Relaxed structures from a DFT study of an O vacancy near the interface of amorphous HfO2 on amorphous In3GaZn2O8

They can include metastable forms and reference structures, such as a clean host or a free molecule. Learned potentials proposed many of the starting structures, and made any amorphous part.

A periodic cell (Ga10Hf40In30O159Zn20), relaxed in r2SCAN:
259
Lattice="11 0 0 0 11 0 0 0 26.6804" pbc="T T T"
O 4.369 5.752 0.32
In 1.736 9.25 0.252
O 5.077 0.014 0.504
Ga 0.852 4.085 0.737
O 3.492 8.274 0.718
In 9.64 1.832 0.943
O 10.519 5.395 0.898
Zn 5.094 1.873 1.086
O 0.421 7.788 1.118
O 7.029 5.306 1.422
Zn 6.921 7.391 1.405
O 7.419 9.673 1.48
O 8.867 7.353 1.574
In 9.627 9.397 1.783
O 0.62 2.607 1.915
O 1.961 5.075 1.95
O 0.716 10.218 1.893
In 1.916 0.949 1.955
In 4.878 9.525 1.957
In 3.666 6.525 2.093
Zn 7.234 0.413 2.33
In 8.909 5.268 2.335
O 3.6 2.149 2.436
Zn 5.933 4.13 2.441
Ga 0.75 6.465 2.402
O 9.253 0.409 2.473
O 6.466 2.291 2.476
O 9.181 3.203 2.747
O 5.398 7.622 2.738
O 3.135 10.412 2.941
Zn 3.044 3.81 3.253
O 2.127 7.354 3.3
O 4.611 5.04 3.45
O 5.771 10.723 3.557
O 10.517 5.95 3.651
In 1.535 9.262 3.707
Zn 4.212 0.848 3.888
Zn 7.77 2.482 3.936
O 10.276 9.097 3.888
In 0.029 3.346 3.982
O 7.91 5.636 4.231
O 0.702 1.255 4.309
In 9.945 0.126 4.521
In 5.774 6.616 4.628
In 9.242 7.387 4.644
O 1.867 4.008 4.726
O 7.295 8.129 4.838
O 7.995 0.706 4.888
In 6.628 9.952 5.34
O 3.49 1.31 5.56
O 7.042 3.138 5.637
O 9.806 3.701 5.611
O 3.837 6.977 5.66
O 1.819 9.389 5.784
Ga 8.094 4.676 5.855
In 2.607 5.316 6.153
In 1.536 0.967 6.287
O 6.334 5.575 6.325
O 4.751 9.728 6.365
Ga 3.336 8.52 6.537
O 10.578 0.008 6.552
O 9.898 7.848 6.556
Zn 5.479 3.63 6.834
In 7.641 1.452 6.869
Ga 4.313 0.435 6.986
Zn 0.244 9.159 7.003
O 7.444 10.4 7.22
O 5.612 1.631 7.44
O 3.8 4.281 7.449
O 1.018 5.524 7.434
O 8.804 5.202 7.537
In 10.663 3.921 7.606
O 0.847 2.171 7.931
O 2.791 0.249 7.975
O 9.091 2.329 7.992
Ga 9.146 6.976 7.953
Zn 6.193 6.169 8.108
O 2.825 8.09 8.258
In 10.195 0.563 8.65
O 6.245 4.191 8.703
O 7.529 7.494 8.725
Zn 1.482 6.702 8.95
O 0.508 9.783 8.863
In 7.117 9.603 9.13
Zn 2.135 1.895 9.345
O 10.449 7.011 9.274
Zn 5.55 1.427 9.467
In 8.069 3.635 9.45
In 4.255 4.457 9.523
In 2.576 9.761 9.573
O 9.082 9.972 9.613
O 5.237 10.498 9.611
O 10.117 4.232 9.789
O 5.219 6.448 9.812
O 3.974 2.425 9.86
O 7.35 1.715 9.956
O 2.624 5.642 10.239
Ga 10.484 8.799 10.214
O 10.233 1.284 10.605
O 1.371 8.045 10.73
O 2.221 0.448 10.76
Ga 9.836 5.896 10.783
In 6.987 6.939 10.98
O 8.039 5.12 11.138
In 3.725 7.205 11.132
O 1.654 2.964 11.2
O 6.701 8.974 11.227
O 9.122 7.591 11.285
O 3.649 9.203 11.461
Ga 5.273 10.13 11.542
In 8.356 1.324 11.706
In 10.638 3.1 11.653
Zn 0.618 0.377 11.795
In 3.542 1.877 11.907
O 10.739 9.656 12.034
O 4.085 4.042 12.071
In 2.081 4.779 12.137
O 5.442 0.904 12.242
O 10.928 5.289 12.169
O 5.397 6.72 12.524
In 1.236 8.322 12.818
Zn 8.168 3.851 12.87
In 8.973 8.871 12.943
O 7.936 10.761 12.967
O 10.799 1.473 13.192
Ga 5.066 5.04 13.223
O 2.591 6.617 13.174
O 2.634 1.013 13.593
O 5.181 9.842 13.668
O 6.495 4.061 13.763
O 1.21 3.92 13.945
O 10.609 7.503 13.859
Zn 5.843 8.029 13.953
O 7.703 7.78 14.085
Hf 6.337 0.398 14.239
Zn 3.361 10.359 14.322
O 9.213 4.571 14.389
Hf 10.954 5.609 14.368
Hf 1.202 2.026 14.69
O 2.229 8.756 14.66
Zn 9.815 0.693 14.793
O 4.354 5.273 14.948
O 5.2 1.935 15.091
Hf 3.152 6.971 15.313
O 8.086 0.377 15.402
O 0.522 10.941 15.404
Zn 8.303 6.746 15.529
O 10.448 2.417 15.693
Hf 5.846 3.889 15.745
O 4.897 7.962 15.663
O 1.489 5.919 15.81
O 2.476 2.392 16.231
O 5.85 10.764 16.195
O 9.994 5.958 16.25
O 3.131 10.716 16.289
O 7.505 2.781 16.354
Hf 9.259 3.868 16.416
O 6.986 5.441 16.356
Hf 1.395 9.724 16.686
Hf 4.348 1.216 16.847
O 7.649 7.937 17.046
Hf 5.821 8.926 17.191
Hf 7.798 0.908 17.322
O 4.708 3.408 17.335
O 2.516 7.821 17.274
O 10.815 8.287 17.377
O 0.143 4.121 17.588
Hf 0.658 6.418 17.646
O 9.499 10.683 17.657
Hf 2.018 3.319 17.915
O 8.631 4.638 18.211
O 5.956 1.274 18.319
O 9.24 2.07 18.261
Hf 7.094 6.02 18.328
Hf 9.054 8.806 18.327
O 5.315 7.383 18.417
O 4.504 9.896 18.524
O 7.239 10.024 18.515
O 1.309 10.665 18.483
O 3.374 1.898 18.676
O 2.2 5.187 18.708
O 0.896 2.133 19.116
Hf 10.493 0.561 19.234
O 5.994 4.829 19.344
Hf 5.258 3.009 19.434
Hf 10.056 3.675 19.427
Hf 3.615 8.145 19.358
O 10.693 5.878 19.496
O 8.356 7.186 19.48
O 1.503 7.723 19.735
O 10.021 9.482 19.997
Hf 5.916 10.7 20.03
Hf 2.517 0.672 20.085
O 6.845 2.449 20.5
Hf 1.54 5.782 20.634
O 4.534 1.039 20.722
O 9.838 1.942 20.711
O 8.735 4.505 20.733
O 3.637 6.579 20.651
O 2.738 9.708 20.732
O 5.106 9.037 20.91
O 0.652 0.184 21.006
O 0.505 3.993 21.027
O 4.299 3.693 21.131
Hf 9.311 6.354 21.131
Hf 0.72 9.075 21.187
O 7.351 10.668 21.377
O 2.314 1.927 21.708
O 0.118 6.982 21.877
Hf 7.505 3.488 21.991
Hf 0.331 2.148 22.078
O 8.047 7.62 22.083
Hf 4.414 5.494 22.206
O 6.428 5.209 22.378
O 2.274 5.635 22.531
Hf 4.167 2.151 22.64
Hf 3.924 9.136 22.582
Hf 8.226 9.533 22.656
O 1.979 8.563 22.818
O 10.241 9.402 22.792
O 4.213 0.034 23.107
O 8.876 5.375 23.081
O 6.205 2.363 23.248
O 8.918 2.618 23.272
O 4.816 7.369 23.272
O 4.053 4.056 23.62
O 0.622 0.675 23.72
O 0.454 3.255 23.811
Hf 7.278 6.595 23.796
Hf 1.369 6.867 23.82
O 8.636 10.927 24.24
O 7.291 8.657 24.258
O 3.228 1.837 24.548
Hf 9.742 4.21 24.537
Hf 7.546 1.709 24.67
Hf 10.524 10.252 24.684
O 6.151 0.194 24.915
O 10.95 5.91 24.901
O 3.758 9.203 24.852
O 5.778 5.794 24.992
O 2.821 6.306 25.05
O 0.596 8.504 25.234
Hf 4.145 0.123 25.25
Hf 1.193 1.898 25.261
O 8.065 3.514 25.488
O 8.42 6.275 25.489
Hf 3.881 4.319 25.591
Hf 4.508 7.386 25.58
Hf 7.298 9.904 26.077
O 10.865 0.57 26.196
O 10.621 3.125 26.198
O 9.303 9.159 26.216
O 2.192 3.507 26.28
Zn 6.78 4.689 26.3
Hf 10.047 7.116 26.348
O 5.308 3.153 26.357
O 2.404 0.313 26.503
O 6.061 8.297 26.549
O 7.955 0.964 26.622

A periodic cell (Ga10Hf40In30O159Zn20), relaxed in r2SCAN:
259
Lattice="11 0 0 0 11 0 0 0 26.6804" pbc="T T T"
O 4.35 5.697 0.321
In 1.727 9.219 0.255
O 5.081 10.951 0.476
Ga 0.831 4.05 0.732
O 3.475 8.221 0.718
In 9.62 1.802 0.935
O 10.497 5.354 0.895
Zn 5.079 1.82 1.043
O 0.422 7.73 1.116
O 6.995 5.266 1.439
Zn 6.912 7.365 1.411
O 7.41 9.617 1.473
O 8.859 7.303 1.581
In 9.62 9.348 1.785
O 0.577 2.576 1.894
In 4.864 9.468 1.944
O 0.707 10.16 1.897
In 1.869 0.914 1.983
O 1.947 5.014 1.967
In 3.667 6.469 2.104
Zn 7.234 0.363 2.305
In 8.882 5.223 2.33
O 9.248 0.362 2.449
O 3.577 2.113 2.38
Zn 5.902 4.066 2.437
Ga 0.741 6.413 2.407
O 6.408 2.22 2.489
O 9.141 3.162 2.766
O 5.399 7.569 2.751
O 3.135 10.374 2.929
Zn 3.013 3.747 3.244
O 2.126 7.279 3.324
O 4.593 4.975 3.482
O 5.778 10.653 3.54
O 10.524 5.831 3.663
In 1.56 9.203 3.719
Zn 4.259 0.841 3.798
Zn 7.729 2.417 3.928
O 10.284 9.031 3.894
In 10.982 3.357 3.979
O 0.707 1.245 4.243
O 7.914 5.554 4.272
In 9.974 0.08 4.482
In 5.814 6.508 4.633
In 9.268 7.324 4.674
O 1.873 3.838 4.783
O 8.015 0.642 4.869
O 7.301 8.018 4.93
In 6.627 9.873 5.304
O 3.541 1.296 5.484
O 7.053 3.073 5.664
O 9.809 3.604 5.715
O 3.932 6.881 5.723
O 1.882 9.256 5.797
Ga 8.127 4.598 5.895
In 2.677 5.22 6.102
In 1.573 1.153 6.196
O 6.365 5.453 6.413
O 10.686 0.02 6.526
O 4.786 9.644 6.452
O 9.971 7.802 6.579
Ga 3.375 8.42 6.564
In 7.683 1.375 6.83
Ga 4.286 0.377 6.898
Zn 5.5 3.562 6.863
Zn 0.304 9.146 6.953
O 7.479 10.315 7.177
O 1.04 5.525 7.322
O 5.627 1.501 7.398
O 3.829 4.221 7.494
In 10.709 3.953 7.645
O 8.819 5.172 7.625
O 2.777 0.318 7.931
O 0.866 2.212 7.941
Zn 6.245 6.347 8.014
Ga 9.261 6.949 7.996
O 8.919 2.175 8.247
O 2.871 8.046 8.327
In 10.378 0.607 8.558
O 7.641 7.535 8.722
Zn 1.528 6.638 8.807
O 6.216 3.692 8.938
O 0.479 9.695 8.902
In 7.092 9.573 9.045
Zn 5.65 1.804 9.329
O 10.603 7.076 9.349
Zn 2.089 1.986 9.455
In 8.184 3.767 9.504
In 2.532 9.894 9.502
In 4.24 4.481 9.558
O 9.053 10.122 9.644
O 5.37 6.357 9.707
O 10.26 4.272 9.802
O 3.958 2.431 9.941
O 6.622 0.395 10.151
O 2.646 5.762 10.213
Ga 10.358 8.876 10.237
O 4.539 9.527 10.225
O 10.47 1.24 10.54
In 3.879 7.509 10.654
O 2.316 0.476 10.844
Ga 9.88 5.946 10.817
O 8.091 5.33 10.916
In 7.012 7.017 11.063
O 2.053 8.401 11.085
In 8.558 0.557 11.175
O 1.621 3.021 11.241
O 6.912 9.05 11.236
O 9.228 7.685 11.308
O 8.311 2.644 11.408
Ga 5.605 10.394 11.506
In 10.525 3.095 11.689
Zn 0.727 0.405 11.907
In 3.498 1.981 11.988
O 10.769 9.67 11.989
O 4.066 4.152 12.068
In 2.034 4.889 12.092
O 10.9 5.296 12.211
O 5.604 1.323 12.446
Zn 6.785 2.983 12.422
O 5.178 6.911 12.408
In 1.217 8.346 12.956
O 8.037 10.801 13.042
In 9.009 8.835 13.067
O 10.713 1.538 13.174
Ga 4.926 5.261 13.239
O 5.116 9.983 13.385
O 2.222 6.501 13.495
O 2.575 1.023 13.603
O 6.374 4.228 13.712
Zn 5.753 8.156 13.883
O 1.198 3.897 13.969
O 10.545 7.583 13.962
O 7.588 7.698 13.988
Hf 6.34 0.437 14.319
Hf 0.026 5.632 14.428
Zn 3.342 10.414 14.392
O 9.354 4.576 14.479
Zn 9.727 0.699 14.746
Hf 1.129 2.057 14.726
O 2.24 8.809 14.737
O 4.333 5.368 14.994
O 5.231 1.988 15.114
O 0.426 10.887 15.328
Hf 3.08 6.983 15.415
O 8.024 0.377 15.482
Zn 8.293 6.737 15.479
O 4.848 8.053 15.588
Hf 5.838 3.948 15.744
O 10.408 2.345 15.766
O 1.501 5.84 15.985
O 5.653 10.705 16.073
O 2.448 2.451 16.226
O 7.5 2.826 16.347
O 6.973 5.483 16.342
O 9.996 6.053 16.321
O 3.021 10.818 16.313
Hf 9.273 3.909 16.394
Hf 1.313 9.764 16.69
Hf 4.289 1.279 16.838
O 7.626 7.967 17.014
Hf 5.784 8.925 17.171
O 4.696 3.46 17.316
O 2.479 7.88 17.315
Hf 7.803 0.993 17.388
O 10.784 8.348 17.402
O 0.089 4.12 17.616
Hf 0.591 6.463 17.714
O 9.483 10.724 17.683
Hf 1.963 3.359 17.926
O 8.598 4.659 18.207
O 5.915 1.295 18.267
O 9.197 2.088 18.339
Hf 7.092 6.034 18.322
Hf 9.007 8.844 18.322
O 5.255 7.381 18.361
O 4.474 9.899 18.512
O 7.192 10.066 18.465
O 1.268 10.702 18.489
O 3.346 1.94 18.669
O 2.163 5.189 18.76
O 0.868 2.154 19.143
Hf 10.464 0.574 19.276
O 5.969 4.859 19.341
Hf 3.567 8.153 19.343
Hf 5.235 3.04 19.422
Hf 10.019 3.695 19.453
O 10.648 5.877 19.528
O 8.33 7.217 19.476
O 1.447 7.72 19.736
O 9.986 9.499 20.005
Hf 5.874 10.695 20.018
Hf 2.49 0.685 20.074
O 6.819 2.45 20.472
O 4.507 1.037 20.703
O 8.679 4.526 20.729
Hf 1.505 5.785 20.666
O 3.604 6.607 20.664
O 2.706 9.707 20.715
O 9.808 1.956 20.752
O 5.082 9.035 20.894
O 0.635 0.187 21.021
O 4.28 3.694 21.12
O 0.464 4.006 21.055
Hf 9.273 6.364 21.149
Hf 0.688 9.079 21.195
O 7.327 10.655 21.35
O 2.296 1.933 21.701
O 0.085 6.981 21.896
Hf 7.481 3.47 21.986
Hf 0.318 2.15 22.095
O 8.001 7.621 22.084
Hf 4.394 5.491 22.2
O 6.406 5.189 22.382
O 2.258 5.631 22.544
Hf 4.145 2.141 22.635
Hf 3.901 9.113 22.571
Hf 8.193 9.536 22.655
O 1.956 8.554 22.81
O 10.207 9.395 22.791
O 4.179 0.014 23.09
O 8.855 5.375 23.083
O 6.181 2.344 23.231
O 8.883 2.616 23.284
O 4.809 7.352 23.266
O 4.032 4.043 23.605
O 0.597 0.66 23.724
O 0.435 3.244 23.819
Hf 7.25 6.584 23.802
Hf 1.347 6.861 23.835
O 8.611 10.922 24.241
O 7.269 8.648 24.259
O 3.213 1.824 24.54
Hf 9.716 4.194 24.543
Hf 7.51 1.698 24.68
Hf 10.495 10.233 24.691
O 3.744 9.172 24.842
O 6.125 0.173 24.893
O 10.928 5.892 24.901
O 5.754 5.768 24.99
O 2.799 6.284 25.053
Hf 4.12 0.095 25.236
O 0.578 8.485 25.234
Hf 1.174 1.869 25.27
O 8.044 3.496 25.504
O 8.395 6.249 25.494
Hf 3.867 4.278 25.581
Hf 4.484 7.354 25.585
Hf 7.264 9.88 26.075
O 10.845 0.538 26.202
O 10.595 3.093 26.183
O 9.278 9.126 26.21
O 5.305 3.1 26.314
O 2.171 3.487 26.27
Zn 6.758 4.676 26.306
Hf 10.028 7.088 26.351
O 2.387 0.284 26.49
O 6.045 8.254 26.544
O 7.917 0.937 26.626

A periodic cell (Ga10Hf40In30O159Zn20, charge +2), relaxed in HSE06:
259
Lattice="11 0 0 0 11 0 0 0 26.6804" pbc="T T T"
O 4.354 5.803 0.328
In 1.72 9.251 0.252
O 5.055 0.031 0.53
Ga 0.84 4.076 0.749
O 3.479 8.306 0.729
In 9.655 1.817 0.933
O 10.521 5.399 0.915
Zn 5.062 1.879 1.112
O 0.417 7.791 1.122
O 7.043 5.323 1.427
Zn 6.913 7.411 1.421
O 7.436 9.678 1.477
O 8.868 7.362 1.593
In 9.626 9.4 1.778
In 1.93 0.94 1.93
O 0.63 2.59 1.922
O 0.716 10.217 1.901
O 1.956 5.078 1.952
In 4.848 9.537 1.964
In 3.657 6.551 2.098
Zn 7.224 0.418 2.295
In 8.909 5.261 2.337
Zn 5.914 4.136 2.386
Ga 0.737 6.459 2.399
O 9.261 0.412 2.46
O 3.582 2.141 2.48
O 6.463 2.294 2.481
O 9.206 3.208 2.765
O 5.379 7.644 2.761
O 3.12 10.42 2.967
Zn 3.026 3.835 3.233
O 2.115 7.352 3.298
O 4.611 5.051 3.433
O 5.756 10.716 3.563
O 10.504 5.957 3.654
In 1.53 9.252 3.685
Zn 4.194 0.851 3.921
Zn 7.773 2.468 3.914
O 10.267 9.099 3.896
In 0.029 3.323 3.99
O 7.92 5.609 4.248
O 0.707 1.254 4.34
In 9.959 0.127 4.486
In 5.76 6.572 4.626
In 9.221 7.383 4.615
O 1.859 3.995 4.733
O 8.01 0.674 4.856
O 7.269 8.078 4.876
In 6.597 9.912 5.293
O 7.034 3.091 5.644
O 9.787 3.607 5.635
O 3.561 1.261 5.656
O 3.824 6.938 5.707
Ga 8.084 4.63 5.846
O 1.829 9.397 5.769
In 2.61 5.263 6.167
In 1.584 0.908 6.256
O 6.33 5.516 6.32
O 9.899 7.783 6.538
Ga 3.324 8.504 6.537
O 4.778 9.685 6.468
O 10.597 10.992 6.533
In 7.662 1.406 6.799
Zn 5.494 3.568 6.874
Zn 0.218 9.128 6.936
Ga 4.363 0.398 7.11
O 7.481 10.349 7.144
O 3.826 4.27 7.477
O 8.805 5.133 7.542
O 1.013 5.409 7.451
O 5.689 1.59 7.551
In 10.624 3.853 7.591
O 0.83 2.122 7.923
Ga 9.169 6.895 7.922
O 2.777 0.207 8.012
O 8.986 2.234 8.101
Zn 6.179 6.107 8.087
O 2.717 8.087 8.24
In 10.294 0.592 8.583
O 7.55 7.449 8.705
O 6.259 4.149 8.785
Zn 1.467 6.639 8.906
O 0.363 9.732 8.861
In 7.045 9.513 8.968
Zn 2.192 1.849 9.314
O 10.442 6.954 9.27
In 4.236 4.432 9.54
Zn 5.71 1.511 9.599
In 8.049 3.589 9.552
In 2.446 9.717 9.571
O 5.37 10.586 9.602
O 8.948 10.096 9.696
O 5.195 6.443 9.77
O 4.017 2.401 9.879
O 10.044 4.182 9.854
O 2.609 5.644 10.247
Ga 10.464 8.774 10.265
O 7.355 1.926 10.548
O 10.279 1.276 10.579
O 2.185 0.417 10.743
Ga 9.849 5.903 10.784
O 1.286 8.08 10.767
In 6.936 6.973 10.902
In 3.713 7.17 11.135
O 1.679 2.961 11.15
O 8.047 5.228 11.225
O 6.709 8.982 11.156
In 8.518 0.415 11.278
O 9.163 7.637 11.256
O 3.662 9.167 11.325
Ga 5.254 10.103 11.499
In 10.687 3.061 11.603
Zn 0.685 0.393 11.926
In 3.517 1.856 11.898
O 4.036 4.013 12.088
In 2.058 4.759 12.135
O 10.671 9.705 12.072
O 10.879 5.211 12.172
O 5.351 0.83 12.281
O 5.351 6.68 12.486
In 1.216 8.327 12.828
O 10.667 1.599 13.145
In 9.011 8.687 13.057
O 8.013 10.591 13.062
Zn 7.951 5.073 13.189
O 2.54 6.597 13.152
Ga 4.944 5.033 13.262
O 2.506 0.936 13.506
O 5.217 9.764 13.639
O 6.433 4.136 13.79
O 1.222 3.89 13.937
O 7.708 7.286 13.889
O 10.611 7.464 13.854
Zn 5.869 7.945 13.952
Hf 6.297 0.39 14.235
Zn 3.376 10.343 14.306
O 9.28 4.502 14.404
Hf 0.005 5.556 14.404
O 2.22 8.759 14.611
Hf 1.169 1.992 14.718
Zn 9.751 0.725 14.78
O 4.292 5.288 14.983
O 5.188 1.942 15.085
Hf 3.127 7.004 15.342
O 0.466 10.931 15.333
O 8.015 0.465 15.397
O 10.456 2.404 15.714
Zn 8.306 6.756 15.656
O 4.908 7.948 15.65
Hf 5.817 3.904 15.783
O 1.492 5.897 15.825
O 5.779 10.75 16.15
O 2.447 2.393 16.213
O 10.01 5.95 16.239
O 3.08 10.739 16.244
O 7.476 2.826 16.393
O 6.934 5.471 16.391
Hf 9.263 3.854 16.465
Hf 1.353 9.744 16.685
Hf 4.313 1.22 16.844
O 7.651 8.018 16.987
O 2.456 7.859 17.208
Hf 5.789 8.947 17.197
Hf 7.776 0.954 17.339
O 4.649 3.409 17.336
O 10.78 8.306 17.37
O 0.141 4.136 17.595
Hf 0.652 6.44 17.664
O 9.462 10.724 17.664
Hf 2.018 3.342 17.909
O 9.239 2.122 18.235
O 8.637 4.686 18.209
O 5.929 1.28 18.304
Hf 9.034 8.845 18.345
Hf 7.063 6.025 18.367
O 5.317 7.405 18.427
O 4.48 9.911 18.514
O 7.202 10.042 18.501
O 1.279 10.701 18.452
O 3.354 1.897 18.665
O 2.185 5.207 18.704
O 0.898 2.163 19.119
Hf 10.486 0.599 19.23
O 5.979 4.811 19.337
Hf 10.059 3.713 19.446
Hf 3.641 8.17 19.437
Hf 5.233 2.997 19.457
O 10.691 5.907 19.498
O 8.339 7.218 19.473
O 1.527 7.743 19.731
O 10.025 9.516 19.983
Hf 5.888 10.71 20.031
Hf 2.495 0.702 20.096
O 6.828 2.442 20.497
Hf 1.54 5.805 20.645
O 4.513 1.054 20.715
O 9.833 1.975 20.696
O 8.708 4.534 20.722
O 3.637 6.568 20.667
O 2.712 9.741 20.745
O 5.057 9.038 20.898
O 0.634 0.211 20.992
O 0.49 4.021 21.03
Hf 9.303 6.372 21.139
O 4.307 3.699 21.159
Hf 0.709 9.096 21.192
O 7.317 10.638 21.37
O 2.302 1.945 21.718
O 0.119 7.004 21.864
Hf 7.489 3.495 21.987
Hf 0.319 2.168 22.084
O 8.041 7.626 22.089
Hf 4.403 5.502 22.249
O 6.422 5.218 22.393
O 2.263 5.649 22.541
Hf 3.9 9.155 22.615
Hf 4.158 2.162 22.663
Hf 8.213 9.537 22.663
O 1.966 8.578 22.821
O 10.23 9.414 22.784
O 4.219 0.05 23.119
O 8.88 5.388 23.072
O 6.203 2.367 23.25
O 8.904 2.636 23.264
O 4.8 7.391 23.273
O 4.047 4.057 23.649
O 0.604 0.693 23.712
O 0.433 3.265 23.818
Hf 7.282 6.596 23.802
Hf 1.363 6.879 23.831
O 8.631 10.924 24.239
O 7.299 8.653 24.266
Hf 9.725 4.23 24.547
O 3.218 1.832 24.563
Hf 7.551 1.709 24.664
Hf 10.524 10.26 24.679
O 3.751 9.218 24.849
O 6.149 0.205 24.941
O 10.948 5.923 24.91
O 5.771 5.822 24.999
O 2.823 6.325 25.05
O 0.598 8.517 25.238
Hf 4.143 0.131 25.268
Hf 1.183 1.914 25.254
O 8.045 3.514 25.475
O 8.432 6.248 25.486
Hf 3.856 4.361 25.616
Hf 4.509 7.411 25.591
Hf 7.311 9.907 26.078
O 10.87 0.575 26.185
O 10.606 3.13 26.209
O 9.312 9.158 26.218
O 2.174 3.519 26.281
Zn 6.779 4.705 26.299
O 5.264 3.224 26.446
Hf 10.042 7.118 26.362
O 2.397 0.306 26.515
O 7.97 0.967 26.617
O 6.055 8.322 26.559
